Relaxed surfaces of Sr2Si2N6PK (P21/c)

Miller indices refer to the conventional cell with roughly a = 18.4 Å, b = 7.3 Å, c = 5.4 Å, beta = 113.8°. A slab's termination, or an adsorbate's site, needn't be the most stable one. Unless it was free, the lattice is the bulk crystal's, which may come from another functional.

A (11-1) slab (20 K, 120 N, 20 P, 40 Si and 40 Sr atoms), relaxed in PBEsol:
240
Lattice="9.1516 0 0 1.128 16.763 0 0 0 37.1728" pbc="T T F"
N 4.727 4.477 7.63
N 0.094 0.419 7.692
Sr 2.249 1.386 7.694
Sr 9.416 14.824 7.872
Si 6.138 5.101 8.155
N 1.834 4.223 8.315
N 6.665 6.684 8.53
K 2.467 9.319 8.525
P 1.477 5.75 8.66
Si 3.544 4.763 8.803
N 2.852 6.492 8.907
N 4.406 15.431 8.914
N 7.433 4.342 9.032
N 4.473 10.925 9.069
N 9.319 12.552 9.053
N 9.298 6.392 9.199
K 7.626 9.154 9.17
Sr 6.705 12.726 9.244
Si 5.87 16.097 9.315
Si 0.126 0.265 9.359
P 7.741 5.914 9.525
Sr 2.972 13 9.644
N 5.112 0.918 9.72
N 1.701 15.31 9.744
N 7.292 15.272 9.846
N 1.665 0.931 10.074
Sr 0.37 3.168 10.1
Si 3.242 15.976 10.158
N 8.037 0.858 10.429
N 3.908 4.205 10.35
K 4.926 7.419 10.525
Si 9.342 11.692 10.521
Si 6.493 0.185 10.604
P 4.669 10.745 10.633
Sr 6.1 3.103 10.733
N 0.727 10.003 10.682
N 7.392 6.225 11.075
N 6.021 9.954 11.253
N 5.063 12.312 11.282
N 7.924 12.173 11.444
Sr 9.365 14.462 11.447
K 1.567 7.357 11.46
N 3.4 10.087 11.56
N 1.57 12.173 11.694
N 3.844 15.559 11.694
Sr 3.573 1.359 11.812
P 1.835 10.518 11.799
Si 3.377 4.474 11.943
Si 6.475 11.459 12.007
N 5.959 0.308 12.23
N 1.823 3.79 12.23
Sr 5.998 14.474 12.232
N 8.108 3.802 12.295
P 7.711 5.439 12.491
Sr 0.14 1.169 12.696
N 3.786 6.037 12.66
K 8.088 8.774 12.896
N 4.628 3.668 13.024
Si 0.49 4.265 13.196
N 9.099 5.943 13.211
N 1.407 9.929 13.291
Si 3.183 15.639 13.283
N 1.54 15.213 13.402
N 6.453 5.664 13.541
Sr 3.662 12.331 13.453
P 4.864 5.237 13.614
K 4.65 8.626 13.56
N 6.373 11.72 13.683
Si 7.449 16.594 13.833
Sr 8.944 12.316 13.925
N 7.957 14.863 13.852
N 2.315 0.519 13.966
N 4.308 14.796 14.366
Sr 6.866 2.968 14.492
N 7.799 0.457 14.572
Si 9.451 15.49 14.556
N 0.507 3.414 14.685
K 2.031 6.781 14.804
N 5.063 0.193 14.929
P 1.558 10.063 14.918
Sr 3.075 2.832 14.965
Si 4.573 16.45 15.048
N 4.336 5.396 15.178
Si 6.178 11.033 15.216
N 1.876 11.654 15.417
N 6.6 9.348 15.466
N 9.297 9.46 15.477
N 2.872 9.342 15.629
K 7.775 6.751 15.656
Sr 6.441 14.035 15.752
N 4.732 11.672 15.879
N 9.837 14.96 16.122
N 7.593 11.551 16.23
Sr 0.591 0.828 16.29
Si 0.295 3.879 16.32
P 7.936 9.894 16.272
Si 3.263 10.912 16.329
Sr 2.935 13.984 16.474
N 3.968 16.606 16.639
N 5.116 3.228 16.675
P 4.713 4.875 16.683
N 0.776 5.486 16.845
N 7.969 3.196 16.856
Sr 6.238 0.76 17.045
K 4.901 8.101 17.221
N 1.632 3.151 17.332
N 6.076 5.461 17.4
Si 6.569 3.79 17.629
N 3.45 5.202 17.704
Si 9.217 15.135 17.71
P 1.876 4.753 17.829
N 8.153 9.342 17.797
N 7.589 14.659 17.84
K 1.429 8.141 17.9
Sr 9.631 11.93 17.863
N 3.025 11.228 17.983
N 4.842 14.375 18.229
Si 4.335 16.105 18.223
Sr 5.762 11.869 18.344
N 8.35 0.031 18.365
Sr 3.777 2.48 18.828
N 1.189 14.319 18.808
Si 6.333 15.007 18.949
N 5.825 16.738 18.944
N 6.515 3.121 19.19
Sr 9.061 2.42 19.309
K 8.111 6.209 19.273
P 7.663 9.596 19.344
N 3.079 16.454 19.333
N 1.386 5.007 19.376
N 6.089 9.147 19.468
Si 2.971 10.559 19.544
Si 1.451 15.978 19.463
N 3.463 8.888 19.773
N 7.908 11.198 19.841
K 4.639 6.249 19.952
Sr 3.302 13.59 20.128
N 8.763 8.863 20.328
N 1.571 11.154 20.317
P 4.827 9.475 20.49
N 4.423 11.122 20.498
N 6.699 14.506 20.534
Sr 6.604 0.366 20.699
Si 6.277 3.438 20.843
N 1.946 2.798 20.943
P 1.603 4.456 20.9
Si 9.244 10.471 20.853
Sr 8.948 13.521 20.883
N 9.982 16.153 21.051
N 4.807 2.678 21.293
Sr 3.098 0.315 21.42
N 6.668 5.008 21.544
K 1.765 7.599 21.516
N 9.395 4.889 21.695
N 2.94 5.001 21.707
N 7.664 2.695 21.756
Si 3.362 3.317 21.957
N 5.204 8.954 21.994
Si 6.095 14.662 22.125
Sr 6.465 11.518 22.208
N 4.476 14.156 22.244
P 7.981 4.287 22.255
K 7.508 7.569 22.369
N 9.032 10.935 22.487
N 1.74 13.892 22.601
Si 1.217 15.623 22.616
Sr 2.674 11.381 22.68
N 6.359 16.317 22.806
Sr 0.596 2.033 23.247
N 7.224 13.83 23.207
Si 3.218 14.518 23.34
N 2.71 16.249 23.321
N 3.167 2.629 23.49
K 4.889 5.723 23.612
N 3.086 8.685 23.632
P 4.675 9.112 23.559
Sr 5.878 2.019 23.72
N 9.127 15.899 23.77
N 8.132 4.42 23.882
Si 7.485 15.474 23.89
N 9.592 8.407 23.962
Si 9.049 10.084 23.977
N 4.911 10.681 24.148
K 1.452 5.575 24.276
N 5.753 8.313 24.512
Sr 9.399 13.181 24.477
P 1.829 8.91 24.682
N 1.431 10.547 24.877
N 7.717 10.56 24.943
N 3.581 14.041 24.943
Sr 4.67 16.639 24.94
Si 3.065 2.891 25.166
Si 6.163 9.875 25.229
P 7.705 3.832 25.374
Sr 5.966 12.991 25.361
N 7.97 2.177 25.479
N 6.823 15.553 25.479
N 6.14 4.262 25.613
N 1.615 2.176 25.729
K 7.972 6.993 25.713
Sr 1.302 16.65 25.726
N 4.477 2.038 25.89
N 3.518 4.395 25.92
N 2.148 8.125 26.098
Sr 3.44 11.246 26.44
P 4.871 3.605 26.539
N 8.812 4.346 26.491
K 4.614 6.93 26.648
Si 3.047 14.164 26.568
Si 0.198 2.657 26.652
N 1.503 13.491 26.744
N 5.631 10.144 26.822
Si 7.425 15.136 27.015
Sr 9.169 11.182 27.073
N 7.875 13.418 27.099
N 3.375 15.841 27.327
N 8.966 15.802 27.429
Sr 6.568 1.349 27.529
N 4.428 13.432 27.453
P 1.798 8.435 27.648
Si 9.414 14.085 27.814
Sr 2.834 1.623 27.928
Si 4.798 15.015 27.858
K 1.913 5.196 28.003
N 9.393 7.958 27.974
N 0.221 1.798 28.12
N 5.067 3.424 28.104
N 2.107 10.008 28.14
N 6.688 7.857 28.266
N 6.261 15.681 28.259
Si 5.995 9.586 28.37
P 8.062 8.599 28.512
K 7.072 5.031 28.647
N 2.875 7.665 28.642
N 7.706 10.127 28.858
Si 3.402 9.249 29.018
Sr 1.251 16.288 29.3
N 4.812 9.872 29.543
Sr 7.291 12.963 29.479
N 9.446 13.93 29.481

A (10-2) slab (16 K, 96 N, 16 P, 32 Si and 32 Sr atoms), relaxed in PBEsol:
192
Lattice="7.3964 0 0 0 34.6327 0 0 0 26.5501" pbc="T T F"
Sr 0.841 3.295 7.975
Sr 2.857 20.612 7.975
N 1.337 6.045 8.177
N 2.361 23.362 8.177
K 2.65 8.528 8.486
K 1.049 25.845 8.486
N 3.049 3.927 8.617
N 0.649 21.243 8.617
N 1.349 0.839 8.704
Si 4.581 4.585 8.743
Sr 2.934 14.557 8.723
N 2.35 18.156 8.704
Si 6.513 21.901 8.743
Sr 0.764 31.873 8.723
N 4.114 6.197 8.974
N 6.98 23.513 8.974
N 5.952 3.727 9.098
P 2.496 5.534 9.071
K 6.651 7.174 9.101
N 5.143 21.044 9.098
P 1.202 22.85 9.071
K 4.443 24.491 9.101
N 0.797 15.503 9.197
N 2.901 32.819 9.197
N 2.337 12.295 9.404
N 1.362 29.611 9.404
Si 6.633 16.062 9.468
Si 4.462 33.379 9.468
Si 1.316 17.219 9.625
Si 2.382 34.535 9.625
N 4.194 0.374 9.784
N 6.9 17.691 9.784
N 5.211 15.262 9.86
N 5.884 32.579 9.86
Sr 6.676 0.969 9.97
Sr 4.418 18.286 9.97
N 0.665 9.668 10.054
N 3.033 26.984 10.054
Si 1.412 11.352 10.407
Si 2.287 28.668 10.407
Sr 3.029 2.533 10.613
P 6.702 10.303 10.571
Sr 0.669 19.85 10.613
P 4.393 27.619 10.571
N 6.936 11.864 10.738
N 4.159 29.18 10.738
Si 6.367 3.934 10.785
N 2.296 5.451 10.765
Si 4.727 21.25 10.785
N 1.402 22.768 10.765
N 0.625 3.275 10.884
Sr 4.315 12.367 10.918
N 3.073 20.591 10.884
Sr 6.78 29.684 10.918
N 5.339 9.602 10.981
N 5.756 26.918 10.981
N 6.912 5.505 11.333
Sr 0.79 14.066 11.339
N 4.183 22.821 11.333
Sr 2.908 31.383 11.339
N 1.677 17.227 11.359
N 2.021 34.544 11.359
P 1.004 4.81 11.495
P 2.694 22.127 11.495
Si 4.825 15.392 11.591
Si 6.269 32.708 11.591
K 4.447 6.608 11.706
N 3.2 14.732 11.707
K 6.648 23.924 11.706
N 0.498 32.048 11.707
N 5.34 3.004 11.804
N 5.755 20.32 11.804
N 1.89 11.469 12.066
N 1.809 28.786 12.066
K 0.938 7.838 12.228
N 4.43 17.002 12.222
K 2.76 25.154 12.228
N 6.664 34.319 12.222
Si 2.767 16.365 12.33
Si 0.931 33.682 12.33
N 6.036 14.64 12.538
N 5.058 31.956 12.538
Sr 4.19 0.232 12.59
P 4.832 9.614 12.64
Sr 6.904 17.549 12.59
P 6.262 26.931 12.64
N 3.358 8.938 12.715
N 0.34 26.255 12.715
Sr 0.305 1.994 13.05
Sr 3.394 19.31 13.05
N 1.28 4.762 13.15
Si 2.744 10.516 13.191
N 4.472 11.158 13.181
N 2.418 22.078 13.15
Si 0.955 27.832 13.191
N 6.623 28.474 13.181
N 2.925 2.571 13.37
Si 4.653 3.213 13.359
N 6.116 8.968 13.4
N 0.774 19.888 13.37
Si 6.442 20.53 13.359
N 4.978 26.284 13.4
Sr 7.092 11.735 13.5
Sr 4.003 29.052 13.5
N 4.038 4.791 13.835
N 7.056 22.107 13.835
P 2.564 4.115 13.91
P 1.134 21.431 13.91
Sr 3.206 13.497 13.96
N 2.338 16.406 14.012
Sr 0.492 30.813 13.96
N 1.36 33.722 14.012
Si 6.465 14.68 14.22
Si 4.629 31.997 14.22
K 6.458 5.891 14.322
N 0.732 14.043 14.328
K 4.636 23.208 14.322
N 2.966 31.36 14.328
N 5.507 2.26 14.484
N 5.588 19.576 14.484
N 2.057 10.726 14.746
N 1.641 28.042 14.746
K 2.949 7.122 14.844
N 6.898 16.314 14.844
K 0.749 24.438 14.844
N 4.196 33.63 14.844
Si 1.127 15.654 14.959
Si 2.571 32.97 14.959
P 6.392 8.919 15.055
P 4.702 26.235 15.055
N 0.484 8.224 15.217
N 5.375 13.818 15.191
Sr 4.488 16.979 15.211
N 3.214 25.541 15.217
N 5.72 31.135 15.191
Sr 6.606 34.296 15.211
Sr 3.082 1.362 15.632
N 2.057 4.128 15.569
Sr 0.616 18.678 15.632
N 1.641 21.444 15.569
N 6.772 10.454 15.666
N 4.323 27.771 15.666
N 0.46 1.865 15.812
N 5.1 8.278 15.785
Si 1.029 9.796 15.766
N 3.238 19.182 15.812
N 5.994 25.594 15.785
Si 2.669 27.112 15.766
Sr 4.367 11.196 15.937
Sr 6.727 28.512 15.937
P 0.695 3.426 15.979
P 3.004 20.743 15.979
Si 5.985 2.377 16.143
Si 5.11 19.693 16.143
N 6.731 4.062 16.496
N 4.363 21.378 16.496
Sr 0.72 12.76 16.58
Sr 2.978 30.076 16.58
N 1.513 15.783 16.69
N 2.185 33.1 16.69
N 3.202 13.355 16.766
N 0.496 30.671 16.766
Si 5.015 13.826 16.925
Si 6.08 31.143 16.925
N 5.06 1.434 17.146
Si 2.935 14.983 17.082
N 6.035 18.751 17.146
Si 0.763 32.3 17.082
K 0.745 6.555 17.449
N 4.495 15.543 17.353
K 2.953 23.871 17.449
N 6.599 32.859 17.353
P 4.901 8.195 17.479
N 1.445 10.002 17.453
P 6.194 25.512 17.479
N 2.253 27.318 17.453
N 3.282 7.532 17.576
N 0.416 24.849 17.576
Si 2.815 9.144 17.807
N 6.048 12.89 17.846
Sr 6.632 16.489 17.827
Si 0.883 26.461 17.807
N 5.047 30.206 17.846
Sr 4.462 33.805 17.827
N 4.348 9.802 17.933
N 6.747 27.119 17.933
K 4.747 5.201 18.064
K 6.348 22.517 18.064
N 6.059 7.684 18.373
N 5.035 25 18.373
Sr 6.555 10.434 18.575
Sr 4.539 27.75 18.575

A (011) slab (12 K, 72 N, 12 P, 24 Si and 24 Sr atoms), relaxed in PBEsol with the first 48 atoms held:
144
Lattice="9.1516 0 0 4.3019 17.7047 0 0 0 28.751" pbc="T T F"
K 8.418 7.124 12.738
Sr 6.965 1.06 12.756
N 1.692 5.848 12.758
N 3.452 12.372 12.818
Sr 10.042 12.979 12.771
N 0.183 0.25 12.852
Sr 6.219 12.796 13.288
Sr 3.392 0.816 13.445
K 4.888 6.87 13.456
Si 9.556 15.984 13.506
Si 6.566 3.975 13.595
P 8.118 10.303 13.581
N 7.956 15.41 13.56
N 2.232 3.308 13.69
N 6.558 9.786 13.729
N 5.186 15.259 13.726
N 3.897 9.564 13.829
N 5.08 3.193 13.863
P 1.873 4.907 14.102
Si 3.418 11.237 14.084
Si 4.745 16.929 14.183
N 7.892 3.045 14.435
N 9.242 9.377 14.358
N 8.365 11.755 14.41
N 10.748 15.019 14.403
N 9.812 17.485 14.442
N 7.015 5.422 14.487
P 5.232 9.893 14.742
Si 6.662 15.575 14.662
Si 3.687 3.563 14.76
N 3.208 5.236 15.015
N 11.177 11.607 14.982
N 9.7 5.014 15.116
N 6.221 17.246 15.119
Si 9.691 10.824 15.25
N 4.874 11.491 15.155
P 8.139 4.497 15.263
Si 11.003 16.52 15.338
N 12.603 17.094 15.285
K 2.218 7.93 15.388
Sr 3.714 13.984 15.4
Sr 0.886 2.004 15.557
N 3.653 2.428 16.026
N 6.923 14.549 15.993
Sr 6.215 1.821 16.074
K 7.839 7.676 16.107
N 5.414 8.952 16.087
Sr 9.292 13.74 16.089
Sr 6.923 16.739 7.727
N 4.596 17.407 7.901
N 3.517 1.35 8.501
Sr 1.224 2.126 8.683
N 6.808 14.057 8.658
Sr 4.398 14.656 8.712
Sr 5.94 2.09 8.788
K 8.189 8.411 9.21
Sr 9.31 14.361 9.207
Si 12.806 17.416 9.332
N 8.203 4.525 9.416
N 11.22 16.727 9.373
N 5.33 4.476 9.626
N 9.671 10.971 9.749
N 6.985 11.053 9.717
Si 9.598 5.249 9.836
Si 6.638 12.799 9.779
N 8.394 16.571 9.753
P 4.926 6.089 9.911
Si 3.648 0.58 10.008
P 11.091 11.543 10.034
N 8.697 1.187 10.328
N 11.444 13.099 10.329
N 1.775 4.343 10.441
N 10.144 6.761 10.385
N 3.248 10.736 10.421
N 4.76 16.405 10.419
Si 6.851 4.867 10.466
Si 9.937 17.004 10.493
N 6.367 6.58 10.633
P 8.251 11.321 10.679
N 5.203 13.104 10.743
N 5.16 0.985 10.894
N 8.083 12.934 11.026
N 2.339 0.845 11.127
N 3.721 6.22 11.11
K 5.42 9.265 11.141
Si 0.73 0.229 11.223
P 2.162 5.833 11.199
Si 3.808 12.292 11.155
Sr 6.861 15.413 11.289
Sr 4.039 3.347 11.431
N 6.953 3.968 11.919
N 10.167 16.071 11.918
K 11.009 8.935 12.008
N 8.518 10.363 11.979
Sr 12.452 15.223 11.999
Sr 9.368 3.05 12.059
N 7.731 4.401 16.83
Sr 8.141 17.435 16.784
K 5.29 5.528 16.933
N 9.363 10.933 16.936
Sr 6.816 11.635 16.897
N 10.354 16.22 16.935
K 1.775 5.445 17.542
Sr 3.02 11.223 17.46
P 4.867 8.835 17.632
Si 6.451 14.542 17.633
Sr 4.635 17.298 17.637
Si 3.399 2.506 17.716
N 3.347 8.403 17.699
N 9.85 8.096 17.822
N 4.91 13.812 17.806
N 8.228 1.874 17.863
N 1.893 1.734 17.961
P 7.878 3.491 18.189
Si 9.434 9.72 18.179
N 11.196 13.714 18.183
N 4.794 1.532 18.297
N 5.228 10.33 18.387
N 7.791 13.645 18.444
N 6.06 7.929 18.474
Si 10.718 15.53 18.455
N 6.779 16.062 18.531
Si 3.567 14.379 18.585
N 3.803 3.822 18.784
P 2.058 8.318 18.859
Si 0.55 2.191 18.98
N 6.477 3.691 18.996
Si 6.571 9.475 18.984
N 9.212 3.889 19.064
Si 8.118 15.185 19.088
N 12.316 15.933 19.08
N 10.855 9.985 19.187
N 8.031 10.174 19.155
P 5.086 2.859 19.344
K 8.551 6.576 19.623
Sr 9.558 12.221 19.57
N 9.529 15.766 19.69
N 2.21 7.161 19.909
Sr 7.179 0.781 20.105
K 4.641 6.237 20.086
Sr 2.957 0.685 20.249
N 0.549 1.219 20.346
N 5.018 2.225 20.811
K 1.986 4.473 20.814

A (011) slab (12 K, 72 N, 12 P, 24 Si and 24 Sr atoms), relaxed in PBEsol with the first 48 atoms held:
144
Lattice="9.1516 0 0 4.3019 17.7047 0 0 0 28.751" pbc="T T F"
K 8.418 7.124 12.738
Sr 6.965 1.06 12.756
N 1.692 5.848 12.758
N 3.452 12.372 12.818
Sr 10.042 12.979 12.771
N 0.183 0.25 12.852
Sr 6.219 12.796 13.288
Sr 3.392 0.816 13.445
K 4.888 6.87 13.456
Si 9.556 15.984 13.506
Si 6.566 3.975 13.595
P 8.118 10.303 13.581
N 7.956 15.41 13.56
N 2.232 3.308 13.69
N 6.558 9.786 13.729
N 5.186 15.259 13.726
N 3.897 9.564 13.829
N 5.08 3.193 13.863
P 1.873 4.907 14.102
Si 3.418 11.237 14.084
Si 4.745 16.929 14.183
N 7.892 3.045 14.435
N 9.242 9.377 14.358
N 8.365 11.755 14.41
N 10.748 15.019 14.403
N 9.812 17.485 14.442
N 7.015 5.422 14.487
P 5.232 9.893 14.742
Si 6.662 15.575 14.662
Si 3.687 3.563 14.76
N 3.208 5.236 15.015
N 11.177 11.607 14.982
N 9.7 5.014 15.116
N 6.221 17.246 15.119
Si 9.691 10.824 15.25
N 4.874 11.491 15.155
P 8.139 4.497 15.263
Si 11.003 16.52 15.338
N 12.603 17.094 15.285
K 2.218 7.93 15.388
Sr 3.714 13.984 15.4
Sr 0.886 2.004 15.557
N 3.653 2.428 16.026
N 6.923 14.549 15.993
Sr 6.215 1.821 16.074
K 7.839 7.676 16.107
N 5.414 8.952 16.087
Sr 9.292 13.74 16.089
Sr 6.928 16.736 7.726
N 4.597 17.394 7.906
N 3.519 1.349 8.498
Sr 1.231 2.131 8.695
N 6.809 14.057 8.658
Sr 4.399 14.654 8.712
Sr 5.937 2.103 8.789
K 8.185 8.404 9.211
Sr 9.312 14.358 9.209
Si 12.804 17.413 9.336
N 8.204 4.523 9.419
N 11.222 16.719 9.376
N 5.332 4.478 9.621
N 9.671 10.971 9.749
N 6.985 11.053 9.718
Si 9.598 5.249 9.838
Si 6.639 12.798 9.78
N 8.395 16.571 9.752
P 4.926 6.095 9.9
Si 3.65 0.581 10.007
P 11.091 11.542 10.035
N 8.696 1.185 10.327
N 11.445 13.098 10.33
N 1.775 4.341 10.442
N 10.148 6.76 10.384
N 3.248 10.735 10.422
N 4.762 16.405 10.419
Si 6.849 4.869 10.466
Si 9.937 17.003 10.493
N 6.368 6.58 10.631
P 8.251 11.321 10.679
N 5.204 13.104 10.743
N 5.162 0.984 10.892
N 8.084 12.934 11.027
N 2.339 0.846 11.124
N 3.726 6.211 11.113
K 5.42 9.26 11.136
Si 0.731 0.23 11.224
P 2.166 5.831 11.199
Si 3.809 12.291 11.155
Sr 6.864 15.412 11.29
Sr 4.045 3.355 11.434
N 6.95 3.966 11.918
N 10.166 16.069 11.917
K 11.01 8.932 12.006
N 8.519 10.363 11.98
Sr 12.452 15.221 11.999
Sr 9.365 3.054 12.062
N 7.698 4.392 16.826
Sr 8.137 17.44 16.789
K 5.289 5.55 16.912
N 9.362 10.932 16.936
Sr 6.817 11.638 16.894
N 10.352 16.224 16.936
K 1.8 5.456 17.537
Sr 3.024 11.234 17.459
P 4.873 8.839 17.633
Si 6.446 14.54 17.631
Sr 4.628 17.302 17.643
Si 3.416 2.515 17.713
N 3.352 8.403 17.702
N 8.255 1.875 17.847
N 9.854 8.1 17.829
N 4.905 13.809 17.804
N 1.92 1.73 17.972
P 7.897 3.489 18.186
Si 9.434 9.726 18.183
N 11.193 13.716 18.179
N 4.806 1.542 18.305
N 5.232 10.333 18.387
N 7.785 13.64 18.442
N 6.065 7.932 18.475
Si 10.717 15.537 18.457
N 6.774 16.058 18.531
Si 3.563 14.381 18.582
N 3.846 3.859 18.737
P 2.064 8.33 18.858
Si 0.572 2.199 18.972
N 9.247 3.9 19.028
Si 6.576 9.478 18.986
N 6.535 3.632 19.072
Si 8.114 15.18 19.086
N 12.315 15.933 19.081
N 10.86 9.992 19.185
N 8.035 10.177 19.162
P 5.088 2.876 19.347
K 8.572 6.559 19.631
Sr 9.558 12.234 19.57
N 9.523 15.758 19.691
N 2.22 7.177 19.914
Sr 7.187 0.869 20.115
K 4.647 6.249 20.088
Sr 2.956 0.667 20.247
N 0.557 1.243 20.35
N 4.946 2.252 20.815
K 2.03 4.411 20.805

A (011) slab (12 K, 72 N, 12 P, 24 Si and 24 Sr atoms), relaxed in PBEsol:
144
Lattice="9.1516 0 0 4.3019 17.7047 0 0 0 27.1416" pbc="T T F"
N 3.333 1.669 7.712
N 6.526 13.758 7.652
Sr 5.59 2.374 7.83
K 6.874 8.061 7.811
K 2.257 8.417 7.825
Sr 4.32 14.496 7.833
Sr 8.825 14.413 8.011
Sr 1.206 2.482 8.119
N 4.397 7.269 8.148
N 10.891 16.808 8.285
N 8.126 4.82 8.503
N 9.418 11.086 8.694
N 5.262 4.597 8.853
Si 6.404 12.661 8.91
N 8.158 16.596 8.929
Si 12.301 17.365 8.918
Si 3.442 0.62 9.021
N 6.754 10.932 8.997
P 10.82 11.637 9.098
Si 9.499 5.389 9.167
P 4.816 6.228 9.222
N 11.229 13.159 9.438
N 8.489 1.176 9.492
N 2.948 10.756 9.455
N 4.463 16.402 9.466
Si 9.69 17.048 9.589
Si 6.787 4.953 9.669
N 1.609 4.372 9.765
N 10.165 6.827 9.767
P 8.102 11.318 9.788
N 4.962 13.076 9.831
N 4.962 1.03 9.959
N 6.257 6.568 10.066
N 7.852 12.955 10.084
N 2.126 0.873 10.175
Si 3.553 12.269 10.238
K 5.106 9.184 10.251
Si 0.591 0.21 10.373
Sr 6.687 15.367 10.388
Sr 4.003 3.43 10.594
P 2.098 5.816 10.6
N 3.665 6.053 10.553
N 7.119 3.934 11.038
N 10.249 16.282 11.026
N 8.593 10.526 11.13
K 10.852 9.002 11.286
Sr 12.37 15.076 11.323
Sr 9.442 3.005 11.428
Sr 6.784 1.125 11.696
K 8.206 7.169 11.8
N 3.267 12.373 11.899
N 0.081 0.187 12.008
Sr 9.786 13.013 11.983
N 1.485 5.751 12.143
Sr 6.049 12.693 12.23
Sr 3.325 0.74 12.43
N 6.421 9.963 12.611
N 7.955 15.572 12.571
Si 9.597 16.071 12.606
Si 6.73 4.007 12.685
K 4.989 6.873 12.662
P 8.02 10.354 12.681
N 3.786 9.613 12.933
N 5.194 15.231 12.907
N 2.342 3.227 12.955
N 5.229 3.208 12.972
Si 3.255 11.267 13.224
P 1.924 4.823 13.418
Si 4.701 16.913 13.382
N 9.082 9.389 13.479
N 10.713 15 13.493
N 8.019 3.025 13.582
N 8.239 11.775 13.559
N 9.846 17.504 13.649
N 7.175 5.411 13.663
P 5.182 9.977 13.724
Si 6.706 15.592 13.76
Si 3.851 3.533 13.918
N 3.319 5.186 14.208
N 4.764 11.573 14.187
N 11.029 11.591 14.17
N 6.214 17.273 14.235
P 8.237 4.445 14.46
N 9.836 4.837 14.531
K 2.117 7.927 14.479
Si 9.527 10.793 14.456
Si 10.963 16.433 14.536
N 12.604 16.932 14.57
Sr 3.781 14.059 14.712
Sr 1.056 2.107 14.912
N 5.621 9.049 14.999
N 7.025 14.612 15.134
Sr 6.472 1.787 15.159
N 3.839 2.427 15.242
K 8.051 7.631 15.342
Sr 9.474 13.675 15.446
Sr 6.816 11.795 15.714
Sr 8.189 17.429 15.818
K 5.405 5.798 15.855
N 7.665 4.274 16.012
N 9.138 10.866 16.104
N 10.31 16.223 16.115
P 5.007 8.984 16.542
Sr 3.103 11.369 16.548
N 3.441 8.747 16.589
Si 6.515 14.589 16.769
Sr 4.721 17.138 16.753
Si 3.553 2.53 16.903
K 2 5.616 16.89
N 4.979 13.927 16.966
N 8.405 1.845 17.058
N 10.001 8.232 17.075
N 11.295 13.77 17.182
N 2.144 1.724 17.311
P 8.155 3.482 17.353
N 6.093 7.973 17.375
N 5.497 10.428 17.376
Si 9.471 9.847 17.473
N 7.768 13.624 17.649
Si 10.87 15.457 17.553
N 5.029 1.641 17.703
N 4.158 4.044 17.686
N 6.944 16.103 17.675
P 2.29 8.572 17.919
P 5.437 3.163 18.044
Si 6.758 9.411 17.974
N 9.504 3.868 18.145
Si 3.664 14.179 18.121
Si 0.702 2.139 18.232
Si 8.258 15.139 18.224
N 12.401 15.908 18.213
N 10.995 10.203 18.289
N 6.839 3.714 18.447
N 8.131 9.98 18.639
N 9.668 15.696 18.857
N 2.709 7.531 18.994
Sr 5.899 12.317 19.023
Sr 7.432 0.387 19.131
Sr 2.786 0.303 19.308
K 4.849 6.383 19.316
K 9.383 6.739 19.33
Sr 10.668 12.426 19.311
N 3.773 13.131 19.43
N 0.58 1.041 19.489
